Relaxed structures: C2/m Ni3Sn4(001) on P42/nmc HfO2(100)

3 cells of Ni3Sn4(001) on 4 of HfO2(100), with [1-10] along [011]; the film is strained by +3.5% and −3.5% in the plane and +0.0% along its normal. The learned potential PET-MAD placed the film on the substrate, for up to three pairs of terminations. DFT then relaxed up to 6 Å on each side of the interface, with the rest of the substrate held and the rest of the film rigid, and the same atoms of each slab alone.

The strained slab of C2/m Ni3Sn4(001) alone (27 Ni and 36 Sn atoms), relaxed in r2SCAN+rVV10:
63
Lattice="3.5642 5.1523 0 -10.6927 5.1523 0 0 0 26.88" pbc="T T F"
Sn -2.81 2.933 6.882
Sn 3.131 4.651 6.882
Sn -5.185 6.368 6.882
Ni -0.334 2.132 7.01
Ni -2.71 5.566 7.01
Ni -5.086 9.001 7.01
Sn -6.207 3.01 7.362
Sn -0.267 4.727 7.363
Sn -8.583 6.445 7.362
Ni -4.363 4.374 8.43
Ni 1.577 6.092 8.429
Ni -6.739 7.809 8.43
Sn -0.091 2.312 9.447
Sn -2.468 5.747 9.447
Sn -4.844 9.182 9.447
Sn -3.477 2.427 9.942
Sn 2.463 4.144 9.942
Sn -5.853 5.862 9.942
Ni -5.988 3.197 10.095
Ni -0.048 4.914 10.095
Ni -8.364 6.632 10.095
Ni 0.828 2.979 11.752
Ni -7.489 4.696 11.752
Ni -1.548 6.414 11.752
Sn -1.706 3.738 11.887
Sn -10.022 5.455 11.887
Sn -4.082 7.173 11.887
Sn -5.084 3.846 12.482
Sn 0.856 5.564 12.482
Sn -7.46 7.281 12.482
Ni -0.869 1.772 13.439
Ni -3.245 5.207 13.439
Ni -5.621 8.642 13.439
Sn 0.968 3.132 14.398
Sn -7.349 4.85 14.398
Sn -1.408 6.567 14.398
Sn -2.41 3.243 14.991
Sn -4.786 6.678 14.991
Sn -7.162 10.113 14.991
Ni -4.943 4.002 15.126
Ni 0.997 5.72 15.126
Ni -7.319 7.437 15.126
Ni -4.047 2.073 16.757
Ni 1.893 3.791 16.757
Ni -6.423 5.508 16.757
Sn -0.624 4.561 16.937
Sn -8.941 6.278 16.937
Sn -3 7.995 16.937
Sn -1.627 1.231 17.433
Sn -4.003 4.666 17.433
Sn -6.379 8.101 17.433
Ni 0.259 2.613 18.45
Ni -8.057 4.33 18.45
Ni -2.117 6.048 18.45
Sn -3.858 2.249 19.532
Sn 2.082 3.967 19.532
Sn -6.235 5.684 19.532
Ni -1.425 1.408 19.883
Ni -3.801 4.843 19.883
Ni -6.177 8.278 19.883
Sn -1.318 4.039 19.983
Sn -9.635 5.757 19.983
Sn -3.694 7.474 19.983
